Computed properties of HgGaS2Cl (P2/m)

This crystal was modelled from CdGaS2Cl (P2/m; itself a randomly generated crystal) by replacing Cd by Hg.

How was it computed?
We optimised the atoms and lattice with plane-wave PBE in VASP, keeping the symmetry. We then ran the hybrid PBE0@PBE (GPAW) on the result. For comparison we relaxed it with the machine-learned potential MACE-MPA-0.

Computing times, on virtual CPUs of a shared server
Method | k-points | One run
PBE (VASP) | 6×7×4 | not given
r2SCAN (GPAW) | 6×7×4 | 5.9 min on 2 CPUs
PBE0@PBE (GPAW) | 3×4×2 | 77 s on 2 CPUs
MACE-MPA-0 | n/a | under 1 s on 1 CPU
One run is the wall time to compute the 5-atom cell from scratch, at fixed geometry with those k-points, plus any analysis of its bands, orbitals and charges, which differs between methods.

A machine-learned potential finds that this structure, once disturbed, distorts and gains at least 45 meV per atom. The PBE0@PBE k-mesh misses a band edge, which was reached by a step of 0.26 eV along the PBE bands. Spin-orbit coupling is left out of the properties listed below, though the crystal holds Hg. The formation energy's elemental references include the S8 molecule.

Where are the atoms?
data_HgGaS2Cl
_symmetry_space_group_name_H-M 'P2/m'
_symmetry_Int_Tables_number 10
_cell_length_a 4.935
_cell_length_b 3.549
_cell_length_c 7.387
_cell_angle_alpha 90
_cell_angle_beta 104.9
_cell_angle_gamma 90
loop_
_atom_site_label
_atom_site_fract_x
_atom_site_fract_y
_atom_site_fract_z
S1 0.3348 0.5 0.6585
Cl1 0 0 0
Ga1 0.5 0 0.5
Hg1 0.5 0.5 0

What is known of its stability?
At 0 K, PBE finds it unstable, with imaginary vibration at the zone centre (down to 52i cm⁻¹).

What does the calculation predict?
Band gap (eV): PBE gives 0.60, PBE0@PBE gives 2.22
Formation energy (eV/atom): PBE gives −0.319, MACE-MPA-0 gives −0.383
Volume per atom (Å³): PBE gives 25.00, MACE-MPA-0 gives 24.94
Bulk modulus (GPa): MACE-MPA-0 gives 42
Highest TO phonon at Γ (cm⁻¹): PBE gives 349, MACE-MPA-0 gives 354

In PBE the gap is indirect; the valence edge is mainly Cl p and S p; the conduction edge is mainly Ga s, S p and S s.